Relaxed point defects in TiAs2O5 (Pbcn)

Each is one defect in a periodic cell, named by the atoms that it adds and removes. Nearby atoms may have rearranged, and its site needn't be the most stable one. Unless it was free, the lattice is the bulk crystal's, which may come from another functional.

One O vacancy (As32O79Ti16), relaxed in HSE06:
127
Lattice="6.9615 -10.2793 0 6.9615 10.2793 0 -6.9615 0 11.6438" pbc="T T T"
As 2.65 -1.515 0.069
As 9.601 -1.54 0.102
As 7.791 3.621 0.076
O 1.046 -0.657 0.245
O 9.402 4.472 0.243
As 7.66 -6.571 0.271
O 9.312 -5.762 0.316
O 8.003 -0.657 0.263
O 2.286 -3.074 0.886
O 1.168 2.104 0.9
O 8.156 2.073 0.907
O 9.224 -3.058 0.981
Ti 3.481 -4.353 1.433
O 10.459 -0.716 1.448
O 3.464 -0.716 1.463
Ti 0 0.796 1.455
Ti 6.962 0.791 1.455
O 6.962 4.425 1.455
Ti 3.48 5.926 1.478
O 4.699 -3.058 1.93
O 5.794 -8.175 2.011
O 5.767 2.073 2.004
O 4.675 7.205 2.025
As 6.263 -6.571 2.64
O 4.611 -5.762 2.595
O 5.92 -0.657 2.648
O -1.046 -0.657 2.666
O 4.521 4.472 2.668
As 4.322 -1.54 2.808
As 6.132 3.621 2.835
As 4.311 8.764 2.842
As 0.855 -3.606 2.982
As 2.652 1.527 2.989
As 9.63 1.535 2.971
O 2.484 -4.45 3.141
As 7.795 -3.672 3.051
O 1.045 0.674 3.163
O 8.01 0.69 3.162
O 2.451 5.799 3.206
O 8.153 -2.07 3.745
O 1.201 -2.053 3.809
O 2.293 3.073 3.828
O 9.316 3.108 3.781
Ti 3.571 -5.915 4.34
Ti 6.97 -0.781 4.338
Ti 0.005 -0.771 4.363
O 3.494 0.718 4.353
O 10.457 0.738 4.356
Ti 3.485 4.355 4.387
O 6.983 5.868 4.359
O 7.053 -4.403 4.509
O 4.739 -7.198 4.879
O -1.188 -2.065 4.903
O 5.791 -2.065 4.891
O 4.683 3.071 4.923
O 4.555 -4.464 5.582
O -1.04 0.663 5.579
O 5.931 0.661 5.557
O 4.525 5.805 5.567
As 4.33 -8.733 5.727
As -0.827 -3.613 5.732
As 4.323 1.514 5.739
As 6.139 -3.575 5.807
As 2.653 -1.536 5.89
As 0.815 3.605 5.899
As 7.837 3.61 5.894
As 2.656 8.74 5.899
O 2.495 -5.836 6.059
O 1.042 -0.683 6.074
O 8.007 -0.694 6.053
O 2.436 4.453 6.09
O 2.302 -3.1 6.699
O 8.173 2.042 6.708
O 1.173 2.056 6.748
O 2.289 7.193 6.731
O 0.049 -5.874 7.286
Ti 3.481 -4.386 7.277
O -3.481 -0.727 7.277
O 3.481 -0.746 7.277
Ti -0.01 0.771 7.292
Ti 6.972 0.771 7.262
O -0.049 4.405 7.268
Ti 3.481 5.905 7.277
O -2.289 -3.086 7.824
O -1.211 2.042 7.847
O 5.789 2.056 7.807
O 4.66 -3.1 7.856
O 4.466 -5.836 8.496
O -1.046 -0.694 8.502
O 5.919 -0.683 8.48
O 4.525 4.453 8.465
As 0.823 -3.575 8.748
As -2.656 -1.539 8.656
As 4.309 -1.536 8.664
As -0.875 3.61 8.661
As 6.146 3.605 8.656
As 2.632 -8.733 8.828
As 2.638 1.514 8.816
As 0.827 6.666 8.822
O 2.407 -4.464 8.973
O 1.03 0.661 8.998
O 8.001 0.663 8.976
O 2.437 5.805 8.987
O 2.278 3.071 9.632
O 2.223 -7.198 9.676
O 1.171 -2.065 9.663
O 1.188 8.214 9.651
O -0.092 -4.403 10.046
Ti 3.391 -5.915 10.214
Ti -0.008 -0.781 10.217
Ti 6.956 -0.771 10.191
O -3.496 0.738 10.199
O 3.467 0.718 10.202
Ti 3.476 4.355 10.168
O -0.022 5.868 10.196
O 5.76 -2.053 10.746
O 4.668 3.073 10.726
O -1.192 -2.07 10.81
O -2.354 3.108 10.774
O -2.451 -4.48 11.349
O -1.048 0.69 11.392
O 5.916 0.674 11.392
O -2.484 5.829 11.413
As -0.834 -3.672 11.504
As -2.668 1.535 11.583
As 4.309 1.527 11.566
As -0.855 6.674 11.573
